Relaxed crystal structures

Li3LaAs2 (P-3m1), relaxed in r2SCAN+rVV10:
{"group": "P-3m1", "cell": {"a": 4.334, "c": 7.036}, "sites": [["Li", "1a", 0, 0, 0], ["Li", "2d", "1/3", "2/3", 0.1388], ["La", "1b", 0, 0, 0.5], ["As", "2d", "1/3", "2/3", 0.761]]}

Ge2As2Te5 (P-3m1), relaxed in r2SCAN+rVV10:
{"group": "P-3m1", "cell": {"a": 4.116, "c": 16.741}, "sites": [["Te", "1a", 0, 0, 0], ["Ge", "2d", "1/3", "2/3", 0.1053], ["Te", "2d", "1/3", "2/3", 0.7925], ["As", "2c", 0, 0, 0.3181], ["Te", "2d", "1/3", "2/3", 0.4101]]}

SiAs (P-3m1), relaxed in r2SCAN+rVV10:
{"group": "P-3m1", "cell": {"a": 3.679, "c": 7.821}, "sites": [["Si", "2c", 0, 0, 0.1486], ["As", "2d", "1/3", "2/3", 0.285]]}

NaLiBe2As2 (P-3m1), relaxed in r2SCAN+rVV10:
{"group": "P-3m1", "cell": {"a": 3.783, "c": 8.163}, "sites": [["Na", "1a", 0, 0, 0], ["Li", "1b", 0, 0, 0.5], ["Be", "2d", "1/3", "2/3", 0.7217], ["As", "2d", "1/3", "2/3", 0.2703]]}

KLiBe2As2 (P-3m1), relaxed in r2SCAN+rVV10:
{"group": "P-3m1", "cell": {"a": 3.816, "c": 8.854}, "sites": [["K", "1a", 0, 0, 0], ["Li", "1b", 0, 0, 0.5], ["Be", "2d", "1/3", "2/3", 0.6965], ["As", "2d", "1/3", "2/3", 0.2907]]}

CsLiBe2As2 (P-3m1), relaxed in r2SCAN+rVV10:
{"group": "P-3m1", "cell": {"a": 3.833, "c": 9.578}, "sites": [["Cs", "1a", 0, 0, 0], ["Li", "1b", 0, 0, 0.5], ["Be", "2d", "1/3", "2/3", 0.6799], ["As", "2d", "1/3", "2/3", 0.3069]]}

CsLiBe2As2 (P-3m1), relaxed in r2SCAN:
{"group": "P-3m1", "cell": {"a": 3.842, "c": 9.682}, "sites": [["Cs", "1a", 0, 0, 0], ["Li", "1b", 0, 0, 0.5], ["Be", "2d", "1/3", "2/3", 0.6813], ["As", "2d", "1/3", "2/3", 0.3066]]}

RbLiBe2As2 (P-3m1), relaxed in r2SCAN:
{"group": "P-3m1", "cell": {"a": 3.833, "c": 9.277}, "sites": [["Rb", "1a", 0, 0, 0], ["Li", "1b", 0, 0, 0.5], ["Be", "2d", "1/3", "2/3", 0.6889], ["As", "2d", "1/3", "2/3", 0.2987]]}

RbNaBe2As2 (P-3m1), relaxed in r2SCAN:
{"group": "P-3m1", "cell": {"a": 3.856, "c": 9.996}, "sites": [["Rb", "1a", 0, 0, 0], ["Na", "1b", 0, 0, 0.5], ["Be", "2d", "1/3", "2/3", 0.718], ["As", "2d", "1/3", "2/3", 0.2784]]}

RbKBe2As2 (P-3m1), relaxed in r2SCAN+rVV10:
{"group": "P-3m1", "cell": {"a": 3.878, "c": 10.692}, "sites": [["K", "1a", 0, 0, 0], ["Rb", "1b", 0, 0, 0.5], ["Be", "2d", "1/3", "2/3", 0.7588], ["As", "2d", "1/3", "2/3", 0.2417]]}
